Relaxed structures from a DFT study of these cases:
- an O vacancy with added N near the interface of amorphous Al2O3 on bixbyite In2O3(001)
- an O vacancy near the interface of amorphous Al2O3 on bixbyite In2O3(001)

They can include metastable forms and reference structures, such as a clean host or a free molecule. Learned potentials proposed many of the starting structures, and made any amorphous part.

A periodic cell (Al44In48NO137, charge +1), relaxed in HSE06:
230
Lattice="10.1571 0 0 0 10.1571 0 0 0 26.5713" pbc="T T T"
O 1.831 4.388 0.121
O 8.816 6.356 0.052
O 6.444 4.072 0.162
O 3.807 9.646 0.306
In 2.697 7.954 1
In 7.83 2.697 1.105
In 0.047 4.917 1.129
In 0.118 9.844 1.084
In 5.27 0.648 1.202
In 2.68 2.783 1.167
In 7.563 7.793 1.151
In 5.347 5.486 1.31
O 9.283 1.252 2.087
O 1.187 6.451 2.102
O 6.254 9.135 2.123
O 4.123 4.097 2.193
O 3.982 6.861 2.326
O 1.661 9.24 2.41
O 3.613 1.383 2.516
O 8.687 4.125 2.49
O 9.025 8.681 2.489
O 6.454 1.772 2.616
O 1.319 3.653 2.616
O 6.775 6.382 2.55
In 7.76 0.147 3.328
In 2.609 5.266 3.302
In 0.436 7.758 3.644
In 4.855 2.711 3.741
In 9.941 2.685 3.677
In 5.484 7.801 3.682
In 2.626 0.189 3.994
In 7.745 5.228 4.074
O 8.7 1.284 4.849
O 1.301 1.717 4.814
O 6.386 3.692 4.823
O 9.063 6.807 4.808
O 3.949 8.742 4.758
O 3.606 4.15 4.883
O 1.677 6.367 4.863
O 6.741 9.201 4.859
O 6.265 6.446 5.237
O 1.203 9.117 5.186
O 4.053 1.348 5.253
O 9.154 4.033 5.256
In 0.099 0.489 6.205
In 2.636 2.708 6.213
In 7.721 2.693 6.224
In 5.166 4.906 6.236
In 0.102 5.584 6.224
In 2.612 7.782 6.213
In 7.698 7.775 6.212
In 5.166 9.968 6.212
O 6.289 1.352 7.157
O 1.219 4.044 7.185
O 4.04 6.439 7.209
O 9.127 9.109 7.167
O 1.665 1.269 7.548
O 3.588 9.194 7.539
O 9.06 1.708 7.619
O 3.973 3.667 7.646
O 6.735 4.12 7.562
O 8.659 6.349 7.566
O 1.271 6.807 7.635
O 6.343 8.728 7.629
In 7.699 0.142 8.382
In 2.63 5.236 8.419
In 0.446 2.686 8.731
In 5.512 2.7 8.755
In 4.802 7.776 8.768
In 9.862 7.753 8.761
In 2.611 0.143 9.086
In 7.693 5.237 9.109
O 9.062 3.666 9.819
O 6.726 1.265 9.886
O 3.966 1.719 9.886
O 1.664 4.11 9.947
O 6.336 6.813 9.925
O 1.252 8.712 9.874
O 8.626 9.153 9.928
O 3.573 6.349 9.988
O 1.207 1.325 10.3
O 6.293 4.061 10.326
O 3.997 9.112 10.309
O 9.099 6.419 10.366
In 7.75 2.665 11.213
In 0.024 9.948 11.236
In 5.159 0.478 11.264
In 2.616 2.65 11.294
In 0.095 4.866 11.264
In 5.194 5.614 11.345
In 2.587 7.758 11.293
In 7.632 7.766 11.354
O 9.129 1.317 12.194
O 4.048 4.078 12.235
O 6.214 9.116 12.26
O 1.11 6.406 12.433
O 6.373 1.789 12.556
O 8.727 4.074 12.578
O 1.545 9.116 12.613
O 3.61 1.241 12.703
O 1.296 3.64 12.659
O 3.922 6.861 12.741
O 8.994 8.742 12.685
O 6.697 6.329 12.833
In 2.606 5.203 13.433
In 7.588 0.094 13.465
In 4.9 2.727 13.671
In 9.933 2.606 13.806
In 0.252 7.756 13.864
In 8.049 5.248 14.127
In 5.334 7.661 14.111
In 2.504 10.123 14.09
O 1.446 1.627 14.722
O 8.445 1.47 14.789
O 3.473 3.713 14.899
O 6.676 3.834 15.026
O 8.802 6.957 15.034
O 6.813 8.868 14.954
O 4.076 9.258 15.086
O 5.655 1.463 15.212
O 9.565 4.189 15.277
O 2.265 6.205 15.262
O 1.215 8.708 15.474
O 5.043 6.009 15.568
Al 7.179 2.209 15.663
Al 2.388 2.585 15.828
Al 7.96 8.175 16.079
Al 4.756 0.321 16.157
Al 3.393 5.132 16.274
Al 5.998 4.788 16.357
O 1.825 3.997 16.694
Al 1.874 7.284 16.672
O 3.396 1.389 16.781
Al 0.192 4.667 16.763
O 8.998 9.306 16.776
Al 0.484 9.629 16.958
O 4.665 4.077 17.261
O 7.27 2.251 17.414
O 7.425 4.949 17.407
O 0.365 6.379 17.351
O 0.844 1.056 17.531
O 7.008 7.582 17.503
O 5.763 10.124 17.53
O 3.136 6.284 17.646
O 1.736 8.639 17.858
Al 2.35 1.243 18.272
O 9.743 3.81 18.293
Al 7.985 3.494 18.484
Al 5.929 8.623 18.496
Al 6.727 1.011 18.622
Al 7.335 6.234 18.601
Al 4.216 3.376 18.792
O 4.262 8.306 18.824
O 2.496 2.888 18.955
Al 0.224 6.821 19.101
Al 4.039 6.508 19.181
O 5.225 1.986 19.458
Al 0.981 3.755 19.453
Al 2.531 8.705 19.515
O 2.958 0.315 19.617
O 5.903 6.584 19.576
O 7.037 9.606 19.564
O 7.96 1.894 19.748
O 8.708 6.379 19.688
O 9.773 8.718 19.668
O 6.896 4.128 19.756
O 4.189 4.729 19.899
O 1.129 5.442 19.859
N 0.864 8.108 20.313
O 3.03 7.173 20.538
Al 8.423 9.297 20.649
Al 4.178 0.965 20.822
Al 6.538 2.635 20.886
O 0.443 2.797 20.895
Al 5.951 5.308 20.912
Al 9.066 2 21.168
Al 1.569 6.314 21.491
Al 8.607 6.501 21.497
O 3.301 2.379 21.644
O 5.791 1.13 21.694
Al 3.858 4.265 21.699
O 9.164 0.343 21.771
O 7.86 8.116 21.849
O 3.804 9.492 21.819
O 5.566 3.75 21.891
O 7.323 5.521 22.006
O 4.605 5.941 21.997
O 7.924 2.873 22.105
O 2.195 4.587 22.131
O 10.075 5.929 22.245
Al 3.94 7.596 22.19
Al 1.642 2.793 22.299
O 1.413 0.99 22.817
O 2.356 7.292 22.928
Al 2.939 0.126 23.113
Al 7.093 4.098 23.211
Al 10.119 0.062 23.294
Al 6.938 8.23 23.42
Al 5.799 1.156 23.457
O 5.224 7.761 23.595
Al 10.134 4.964 23.735
O 0.791 3.339 23.893
O 0.076 8.602 23.957
O 6.927 9.966 23.979
O 4.144 1.007 24.057
O 6.291 2.658 24.212
O 8.53 4.627 24.304
O 6.17 5.191 24.361
O 7.967 7.305 24.491
Al 1.748 7.884 24.528
O 2.491 9.485 24.574
O 9.41 1.043 24.654
O 0.89 6.087 24.782
Al 4.912 6.402 24.823
O 3.983 4.67 25.07
Al 7.919 0.334 25.366
Al 0.31 2.361 25.355
Al 2.412 5.351 25.424
Al 7.533 5.741 25.379
Al 9.476 7.764 25.426
Al 5.294 3.449 25.456
Al 3.234 0.632 25.649
O 3.202 6.97 25.572
O 1.629 1.44 26.226
O 6.03 6.742 26.312
O 0.9 8.239 26.348
O 8.6 9.137 26.31
O 4.264 2.152 26.365
O 6.976 1.133 26.548
O 9.524 3.219 26.538

A periodic cell (Al44In48NO137, net moment 1 μB), relaxed in HSE06:
230
Lattice="10.1571 0 0 0 10.1571 0 0 0 26.5713" pbc="T T T"
O 6.436 3.998 0.183
O 1.94 4.498 0.28
O 3.865 9.493 0.366
In 2.672 7.787 0.965
In 7.865 2.694 1.126
In 0.076 4.957 1.095
In 0.204 9.844 1.086
In 7.604 7.764 1.159
In 5.285 0.579 1.257
In 2.702 2.791 1.258
In 5.346 5.441 1.28
O 9.304 1.248 2.109
O 6.306 9.099 2.141
O 1.187 6.435 2.152
O 4.184 4.05 2.251
O 3.999 6.799 2.34
O 1.708 9.175 2.424
O 8.733 4.137 2.488
O 6.79 6.349 2.535
O 9.069 8.672 2.485
O 3.658 1.345 2.563
O 6.491 1.735 2.636
O 1.363 3.635 2.697
In 7.817 0.131 3.336
In 2.645 5.248 3.327
In 9.971 2.677 3.695
In 0.476 7.764 3.659
In 5.516 7.77 3.679
In 4.909 2.685 3.774
In 2.66 0.159 4.004
In 7.787 5.229 4.069
O 1.344 1.703 4.844
O 6.438 3.685 4.833
O 9.103 6.81 4.809
O 4.001 8.73 4.765
O 8.741 1.277 4.874
O 3.653 4.141 4.919
O 1.724 6.363 4.887
O 6.785 9.193 4.861
O 6.316 6.442 5.241
O 1.25 9.114 5.214
O 4.095 1.338 5.286
O 9.2 4.038 5.264
In 0.151 0.499 6.23
In 2.683 2.708 6.235
In 7.773 2.7 6.237
In 5.216 4.904 6.247
In 0.154 5.589 6.229
In 2.669 7.781 6.223
In 7.751 7.783 6.217
In 5.225 9.971 6.216
O 6.339 1.365 7.185
O 1.267 4.053 7.209
O 4.093 6.443 7.201
O 9.179 9.123 7.177
O 3.64 9.207 7.548
O 1.714 1.285 7.59
O 9.116 1.729 7.641
O 6.795 4.128 7.56
O 8.73 6.366 7.556
O 1.333 6.819 7.649
O 6.406 8.758 7.625
O 4.024 3.67 7.678
In 7.752 0.171 8.404
In 2.68 5.247 8.437
In 0.498 2.706 8.767
In 5.571 2.708 8.779
In 4.861 7.798 8.754
In 9.948 7.789 8.762
In 2.677 0.168 9.111
In 7.769 5.25 9.093
O 6.413 6.827 9.832
O 6.791 1.29 9.938
O 4.017 1.733 9.93
O 9.115 3.669 9.865
O 1.327 8.763 9.889
O 8.724 9.216 9.928
O 1.71 4.13 9.98
O 3.633 6.391 9.961
O 6.369 4.07 10.3
O 9.192 6.438 10.326
O 4.085 9.157 10.316
O 1.254 1.367 10.356
In 5.195 0.537 11.325
In 2.683 2.688 11.344
In 7.781 2.717 11.277
In 0.14 4.884 11.298
In 5.247 5.61 11.275
In 2.683 7.825 11.301
In 7.724 7.799 11.271
In 0.119 10.002 11.301
O 4.136 4.043 12.165
O 6.292 9.145 12.223
O 1.236 6.431 12.346
O 9.171 1.373 12.372
O 6.42 1.816 12.632
O 8.754 4.123 12.624
O 6.799 6.373 12.591
O 9.094 8.776 12.627
O 1.356 3.654 12.741
O 4.029 6.875 12.679
O 1.68 9.193 12.657
O 3.626 1.308 12.838
In 7.673 0.133 13.43
In 2.737 5.271 13.381
In 0.39 7.752 13.784
In 4.922 2.73 13.859
In 9.996 2.725 13.903
In 5.524 7.746 13.918
In 7.874 5.312 14.131
In 2.572 0.057 14.276
O 3.816 4.237 14.806
O 8.92 6.981 14.851
O 6.989 8.951 14.874
O 4.177 9.044 14.976
O 1.06 1.398 15.058
O 6.721 3.568 15.083
O 8.679 1.119 15.199
O 5.808 1.242 15.208
O 6.129 6.146 15.238
O 2.15 6.273 15.249
O 9.338 4.16 15.307
O 1.111 8.888 15.431
Al 7.258 2 15.79
Al 8.002 8.059 15.943
Al 4.789 0.126 16.081
Al 10.145 0.16 16.077
O 3.344 1.146 16.228
Al 6.043 4.745 16.246
Al 3.054 4.92 16.28
O 1.593 3.858 16.396
Al 1.928 2.08 16.705
Al 0.047 4.764 16.692
Al 1.668 7.286 16.663
O 9.145 9.047 16.911
O 4.646 4.108 17.11
O 0.105 6.491 17.184
O 7.465 4.872 17.396
O 7.071 7.597 17.363
O 0.654 1.054 17.508
O 7.308 2.055 17.561
O 2.836 6.104 17.641
O 5.572 9.89 17.588
O 1.462 8.483 18.027
O 9.768 3.921 18.289
O 2.491 2.793 18.425
Al 8 3.47 18.416
Al 7.593 6.313 18.408
Al 9.861 8.117 18.354
Al 4.203 3.21 18.549
Al 5.859 8.288 18.582
Al 6.512 0.807 18.721
O 4.146 7.972 18.971
Al 0.773 0.656 19.239
Al 1.139 3.627 19.298
Al 2.612 8.7 19.347
O 5.021 1.817 19.385
Al 3.34 6.203 19.402
O 6.223 6.595 19.414
O 8.909 6.93 19.451
O 6.822 9.403 19.6
O 9.737 9.508 19.601
O 2.477 0.253 19.746
O 6.942 3.903 19.73
O 4.31 4.567 19.652
O 7.713 1.437 20.055
N 0.279 2.216 20.161
O 1.923 4.912 20.219
O 2.118 7.339 20.325
Al 5.939 5.311 20.599
Al 8.245 9.826 20.662
Al 3.925 1.016 20.774
Al 6.476 2.566 20.92
O 4.281 6.258 21.221
Al 8.563 6.771 21.256
Al 3.68 4.247 21.404
O 3.074 2.479 21.496
Al 9.226 2.262 21.621
Al 1.67 6.169 21.65
O 5.516 1.233 21.744
O 7.305 5.668 21.743
O 5.435 3.947 21.79
O 7.895 8.36 21.798
O 3.732 9.501 21.785
O 10.056 6.104 22
O 9.15 0.52 22.051
O 7.721 2.938 22.139
Al 3.983 7.72 22.197
O 0.127 3.366 22.573
O 2.473 4.668 22.668
Al 1.822 2.863 22.829
O 1.492 0.974 22.95
O 2.405 7.346 22.884
Al 6.922 4.25 23.097
Al 2.938 0.002 23.215
Al 6.938 8.313 23.342
Al 0.009 0.079 23.419
Al 9.959 4.96 23.415
Al 5.725 1.208 23.488
O 5.22 7.747 23.488
O 0.119 8.575 23.974
O 6.896 10.04 23.988
O 4.107 0.93 24.137
O 6.144 2.748 24.187
O 8.425 4.707 24.173
O 6.12 5.408 24.185
O 7.947 7.418 24.451
O 1.68 3.145 24.616
O 0.87 5.867 24.571
Al 1.762 7.712 24.56
O 2.495 9.364 24.671
O 9.497 1.06 24.798
Al 4.826 6.369 24.909
Al 2.321 4.864 25.176
O 4.101 4.603 25.31
Al 7.492 5.844 25.252
Al 7.925 0.361 25.385
Al 9.451 7.8 25.416
O 3.139 6.83 25.482
Al 0.474 2.263 25.588
Al 5.253 3.282 25.599
Al 3.224 0.488 25.764
O 6.025 6.731 26.305
O 0.88 8.088 26.345
O 8.615 9.167 26.331
O 6.945 1.173 26.534
O 4.207 2.017 26.45
O 8.789 6.363 26.549
O 1.585 1.181 26.551
O 9.582 3.231 26.568

A periodic cell (Al44In48NO137, net moment 1 μB), relaxed in HSE06:
230
Lattice="10.1571 0 0 0 10.1571 0 0 0 26.5713" pbc="T T T"
O 1.57 1.087 0.015
O 9.57 3.175 0.009
O 6.491 3.957 0.205
O 1.939 4.477 0.2
O 3.863 9.429 0.355
In 2.659 7.727 0.942
In 0.097 4.92 1.051
In 0.208 9.797 1.103
In 7.873 2.652 1.16
In 2.712 2.788 1.217
In 5.324 5.392 1.234
In 7.604 7.715 1.164
In 5.269 0.528 1.27
O 9.306 1.207 2.125
O 1.188 6.396 2.14
O 6.308 9.06 2.144
O 4.187 4.01 2.249
O 3.995 6.758 2.317
O 1.713 9.123 2.429
O 8.758 4.113 2.493
O 6.773 6.301 2.524
O 9.069 8.628 2.488
O 3.651 1.317 2.554
O 6.488 1.69 2.649
O 1.375 3.606 2.668
In 7.821 0.095 3.344
In 2.648 5.216 3.318
In 9.985 2.657 3.689
In 0.485 7.726 3.657
In 5.512 7.727 3.667
In 4.909 2.655 3.769
In 2.661 0.132 3.995
In 7.793 5.202 4.058
O 1.352 1.685 4.843
O 6.441 3.66 4.832
O 9.107 6.784 4.811
O 4.008 8.701 4.759
O 8.748 1.254 4.878
O 3.657 4.118 4.918
O 1.732 6.336 4.884
O 6.788 9.163 4.862
O 6.323 6.417 5.238
O 1.256 9.092 5.215
O 4.096 1.312 5.284
O 9.209 4.015 5.267
In 0.159 0.481 6.228
In 2.691 2.688 6.234
In 7.781 2.68 6.232
In 5.223 4.883 6.242
In 0.16 5.568 6.229
In 2.676 7.761 6.218
In 7.757 7.761 6.213
In 5.233 9.949 6.209
O 6.344 1.347 7.184
O 1.277 4.038 7.215
O 4.103 6.426 7.203
O 9.185 9.107 7.178
O 3.648 9.191 7.547
O 1.721 1.272 7.591
O 9.125 1.716 7.646
O 6.805 4.114 7.563
O 8.74 6.353 7.56
O 1.341 6.803 7.649
O 6.415 8.741 7.626
O 4.032 3.654 7.679
In 7.759 0.158 8.401
In 2.692 5.236 8.437
In 0.505 2.697 8.767
In 5.585 2.7 8.776
In 4.869 7.786 8.752
In 9.959 7.78 8.76
In 2.69 0.162 9.108
In 7.777 5.243 9.094
O 6.424 6.824 9.839
O 6.806 1.288 9.936
O 4.028 1.733 9.936
O 9.131 3.669 9.874
O 1.338 8.758 9.889
O 8.735 9.211 9.931
O 1.721 4.128 9.988
O 3.644 6.385 9.967
O 6.38 4.068 10.307
O 9.204 6.435 10.332
O 4.097 9.155 10.316
O 1.267 1.366 10.358
In 5.21 0.538 11.318
In 2.692 2.691 11.346
In 7.8 2.72 11.277
In 0.157 4.888 11.305
In 5.263 5.614 11.282
In 2.695 7.826 11.301
In 7.738 7.796 11.274
In 0.13 10.002 11.297
O 4.145 4.052 12.177
O 6.304 9.149 12.221
O 9.191 1.38 12.375
O 1.252 6.436 12.357
O 6.434 1.822 12.621
O 8.777 4.128 12.644
O 6.815 6.375 12.605
O 9.107 8.778 12.632
O 4.042 6.886 12.687
O 1.694 9.202 12.655
O 3.635 1.327 12.848
O 1.381 3.664 12.761
In 7.689 0.145 13.419
In 2.755 5.283 13.401
In 4.942 2.759 13.839
In 0.408 7.762 13.789
In 10.01 2.742 13.917
In 5.53 7.761 13.921
In 7.9 5.323 14.151
In 2.569 0.083 14.272
O 3.903 4.309 14.831
O 8.948 6.987 14.874
O 6.998 8.968 14.86
O 4.183 9.087 14.981
O 1.076 1.427 15.08
O 6.746 3.592 15.068
O 8.691 1.133 15.195
O 5.818 1.287 15.189
O 9.373 4.169 15.349
O 6.155 6.177 15.259
O 2.158 6.292 15.262
O 1.123 8.917 15.425
Al 7.277 2.025 15.786
Al 8.004 8.073 15.927
Al 4.787 0.192 16.062
Al 10.155 0.179 16.082
Al 6.023 4.743 16.226
O 3.351 1.195 16.274
Al 3.103 4.964 16.302
O 1.645 3.901 16.428
Al 1.927 2.115 16.749
Al 0.087 4.779 16.736
Al 1.717 7.323 16.671
O 9.145 9.055 16.899
O 4.66 4.108 17.154
O 0.175 6.505 17.233
O 7.467 4.881 17.377
O 7.062 7.632 17.351
O 0.638 1.082 17.523
O 5.638 9.976 17.531
O 7.339 2.092 17.555
O 3.01 6.214 17.622
O 1.441 8.543 17.998
Al 9.84 8.105 18.329
Al 8.015 3.505 18.422
O 9.793 3.96 18.351
Al 7.476 6.309 18.39
O 2.457 2.831 18.491
Al 5.879 8.414 18.486
Al 4.175 3.233 18.595
Al 6.531 0.864 18.713
O 4.189 8.186 18.934
Al 0.742 0.653 19.249
Al 3.763 6.398 19.323
O 5.981 6.512 19.256
Al 2.59 8.737 19.302
O 5.01 1.827 19.391
Al 1.128 3.619 19.435
O 8.791 6.939 19.426
O 6.832 9.426 19.571
O 9.726 9.481 19.613
O 6.911 3.917 19.714
O 4.222 4.585 19.71
O 2.443 0.262 19.763
O 7.699 1.45 20.046
O 2.195 7.259 20.148
N 0.241 2.181 20.201
O 1.846 4.74 20.604
Al 5.901 5.288 20.612
Al 8.228 9.853 20.665
Al 3.926 1.004 20.781
Al 6.478 2.569 20.923
O 4.372 6.351 21.198
Al 8.508 6.808 21.239
O 3.062 2.423 21.516
Al 3.608 4.212 21.485
Al 1.578 6.299 21.487
O 5.53 1.22 21.747
Al 9.264 2.273 21.7
O 7.263 5.702 21.696
O 5.423 3.934 21.788
O 7.851 8.386 21.792
O 3.725 9.486 21.782
O 10.012 6.158 21.958
O 9.119 0.522 22.076
O 7.741 2.971 22.123
Al 4.002 7.725 22.23
O 0.19 3.379 22.623
O 2.369 7.302 22.782
O 1.463 0.925 22.941
Al 1.879 2.798 22.926
O 2.759 4.465 23.046
Al 6.893 4.233 23.102
Al 2.921 10.142 23.205
Al 10.146 0.039 23.427
Al 9.949 4.982 23.384
Al 6.92 8.319 23.355
Al 5.705 1.192 23.496
O 5.211 7.758 23.526
O 0.115 8.531 23.956
O 6.878 10.033 24.005
O 4.083 0.91 24.133
O 8.411 4.717 24.133
O 6.138 2.735 24.187
O 6.106 5.407 24.167
O 7.944 7.414 24.438
O 0.893 5.825 24.511
Al 1.754 7.637 24.516
O 2.499 9.3 24.637
O 1.701 2.981 24.699
O 9.48 1.008 24.81
Al 4.837 6.349 24.937
Al 2.398 4.749 25.041
Al 7.491 5.839 25.235
Al 7.908 0.33 25.406
O 3.148 6.793 25.399
Al 9.45 7.781 25.416
O 4.187 4.591 25.52
Al 0.457 2.179 25.634
Al 5.298 3.219 25.655
Al 3.208 0.425 25.763
O 6.055 6.716 26.304
O 0.883 8.04 26.325
O 8.611 9.135 26.343
O 6.924 1.151 26.543
O 4.213 1.952 26.454
O 8.798 6.334 26.525

A periodic cell (Al44In48NO137, charge -1), relaxed in HSE06:
230
Lattice="10.1571 0 0 0 10.1571 0 0 0 26.5713" pbc="T T T"
O 1.578 1.08 0.015
O 9.591 3.165 0.006
O 6.512 3.955 0.204
O 1.953 4.489 0.201
O 3.87 9.429 0.353
In 2.664 7.728 0.937
In 0.105 4.921 1.041
In 0.211 9.796 1.096
In 7.887 2.648 1.153
In 2.718 2.791 1.207
In 5.316 5.388 1.211
In 7.604 7.714 1.155
In 5.275 0.531 1.263
O 9.311 1.206 2.123
O 1.188 6.398 2.138
O 6.311 9.061 2.137
O 4.191 4.011 2.244
O 3.996 6.757 2.308
O 1.715 9.124 2.424
O 3.654 1.319 2.548
O 8.763 4.115 2.485
O 6.768 6.3 2.512
O 9.069 8.629 2.481
O 6.491 1.692 2.643
O 1.378 3.606 2.661
In 7.822 0.097 3.341
In 2.647 5.218 3.313
In 9.985 2.664 3.686
In 0.484 7.729 3.653
In 5.51 7.73 3.659
In 4.909 2.659 3.765
In 2.658 0.138 3.99
In 7.789 5.206 4.048
O 4.004 8.707 4.748
O 1.349 1.691 4.835
O 6.439 3.667 4.823
O 9.101 6.791 4.802
O 8.745 1.264 4.872
O 3.655 4.124 4.91
O 1.73 6.343 4.875
O 6.782 9.169 4.853
O 6.318 6.423 5.227
O 1.25 9.101 5.207
O 4.092 1.32 5.277
O 9.204 4.024 5.258
In 0.154 0.491 6.228
In 2.685 2.698 6.232
In 7.776 2.692 6.233
In 5.218 4.892 6.24
In 0.151 5.579 6.227
In 2.67 7.771 6.216
In 7.749 7.769 6.211
In 5.226 9.957 6.207
O 6.336 1.359 7.176
O 1.271 4.048 7.2
O 4.096 6.438 7.194
O 9.173 9.119 7.164
O 3.638 9.206 7.535
O 1.714 1.285 7.58
O 9.118 1.727 7.638
O 6.798 4.127 7.553
O 8.728 6.362 7.551
O 1.328 6.815 7.635
O 6.404 8.752 7.616
O 4.026 3.667 7.669
In 7.745 0.174 8.402
In 2.683 5.252 8.435
In 0.496 2.717 8.769
In 5.573 2.714 8.781
In 4.855 7.804 8.756
In 9.946 7.795 8.758
In 2.677 0.179 9.11
In 7.765 5.259 9.099
O 6.411 6.84 9.831
O 6.788 1.305 9.935
O 4.014 1.751 9.929
O 9.113 3.686 9.857
O 1.325 8.775 9.861
O 8.72 9.226 9.914
O 1.706 4.153 9.97
O 3.627 6.409 9.957
O 1.259 1.39 10.344
O 6.361 4.086 10.293
O 9.192 6.458 10.323
O 4.086 9.173 10.305
In 5.182 0.557 11.339
In 7.776 2.739 11.284
In 0.136 4.913 11.308
In 5.246 5.632 11.292
In 2.674 7.846 11.306
In 7.71 7.824 11.281
In 0.111 10.032 11.288
In 2.692 2.721 11.352
O 4.139 4.077 12.175
O 6.281 9.171 12.228
O 9.168 1.404 12.358
O 1.228 6.461 12.388
O 6.411 1.832 12.638
O 8.731 4.16 12.609
O 6.794 6.399 12.595
O 9.072 8.818 12.607
O 1.684 9.242 12.596
O 1.349 3.694 12.711
O 4.017 6.9 12.682
O 3.63 1.345 12.837
In 2.739 5.296 13.417
In 7.66 0.173 13.452
In 0.356 7.817 13.78
In 4.947 2.743 13.905
In 9.994 2.772 13.892
In 5.495 7.772 13.947
In 7.849 5.33 14.16
In 2.527 0.122 14.263
O 3.731 4.155 14.809
O 8.903 7.01 14.845
O 6.981 8.967 14.873
O 4.162 9.138 14.947
O 1.079 1.529 15.067
O 6.727 3.586 15.089
O 8.686 1.172 15.178
O 6.026 6.128 15.212
O 5.846 1.292 15.287
O 9.364 4.209 15.263
O 2.291 6.327 15.326
O 1.015 9.085 15.281
Al 7.31 2.062 15.883
Al 8.01 8.094 15.946
Al 10.126 0.237 16.05
Al 4.762 0.189 16.091
O 3.337 1.217 16.293
Al 6.104 4.764 16.303
Al 3.09 4.885 16.312
O 1.568 3.925 16.436
Al 1.895 2.151 16.726
Al 10.102 4.772 16.744
Al 1.751 7.138 16.807
O 9.145 9.094 16.894
O 4.661 4.097 17.122
O 0.12 6.521 17.184
O 7.553 4.925 17.271
O 7.1 7.599 17.361
O 0.634 1.095 17.505
O 7.483 1.967 17.643
O 5.559 9.878 17.569
O 2.913 6.053 17.741
O 1.492 8.502 17.935
Al 9.858 8.156 18.304
O 9.818 4.063 18.35
Al 7.617 6.234 18.361
O 2.44 2.85 18.507
Al 5.901 8.285 18.54
Al 4.17 3.214 18.568
Al 6.484 0.789 18.696
Al 8.458 2.921 18.961
O 4.18 8.05 18.98
Al 0.683 0.788 19.275
O 6.177 6.508 19.334
Al 2.598 8.761 19.276
O 4.981 1.794 19.365
Al 1.088 3.639 19.442
Al 3.591 6.307 19.418
O 8.885 6.964 19.43
O 6.835 9.375 19.578
O 9.746 9.522 19.588
O 7.068 3.827 19.737
O 4.317 4.554 19.696
O 2.411 0.286 19.759
O 7.624 1.398 20.044
N 10.105 2.3 20.045
O 2.116 7.325 20.17
Al 6.015 5.195 20.531
O 1.917 4.796 20.578
Al 8.246 9.828 20.646
Al 3.904 1.027 20.757
Al 6.495 2.539 20.955
O 4.293 6.28 21.213
Al 8.517 6.79 21.208
O 3.087 2.456 21.523
Al 3.667 4.264 21.5
Al 1.558 6.329 21.493
O 5.511 1.211 21.749
Al 9.346 2.277 21.715
O 7.304 5.66 21.716
O 5.476 3.921 21.784
O 7.874 8.368 21.791
O 3.724 9.47 21.769
O 10.013 6.149 21.974
O 9.154 0.507 22.058
O 7.778 2.903 22.166
Al 3.997 7.707 22.21
O 0.246 3.395 22.642
O 2.367 7.304 22.793
O 1.486 0.927 22.947
Al 1.932 2.807 22.935
Al 6.932 4.229 23.082
O 2.819 4.46 23.085
Al 2.936 10.128 23.197
Al 6.936 8.303 23.338
Al 0.009 0.031 23.414
Al 9.963 4.983 23.392
Al 5.713 1.183 23.49
O 5.224 7.734 23.498
O 0.124 8.526 23.959
O 6.886 10.018 23.998
O 4.096 0.892 24.136
O 8.433 4.703 24.149
O 6.144 2.719 24.193
O 6.121 5.382 24.171
O 7.951 7.404 24.439
O 0.907 5.824 24.521
Al 1.764 7.633 24.518
O 2.505 9.296 24.637
O 1.738 2.97 24.715
O 9.495 1.002 24.801
Al 4.856 6.347 24.921
Al 2.424 4.75 25.039
Al 7.503 5.825 25.234
Al 7.918 0.325 25.392
O 3.167 6.791 25.394
Al 9.457 7.775 25.411
Al 0.473 2.171 25.622
O 4.212 4.599 25.558
Al 5.318 3.217 25.653
Al 3.216 0.422 25.756
O 6.067 6.719 26.296
O 0.891 8.035 26.326
O 8.62 9.131 26.336
O 6.941 1.141 26.54
O 4.225 1.952 26.453
O 8.808 6.33 26.526
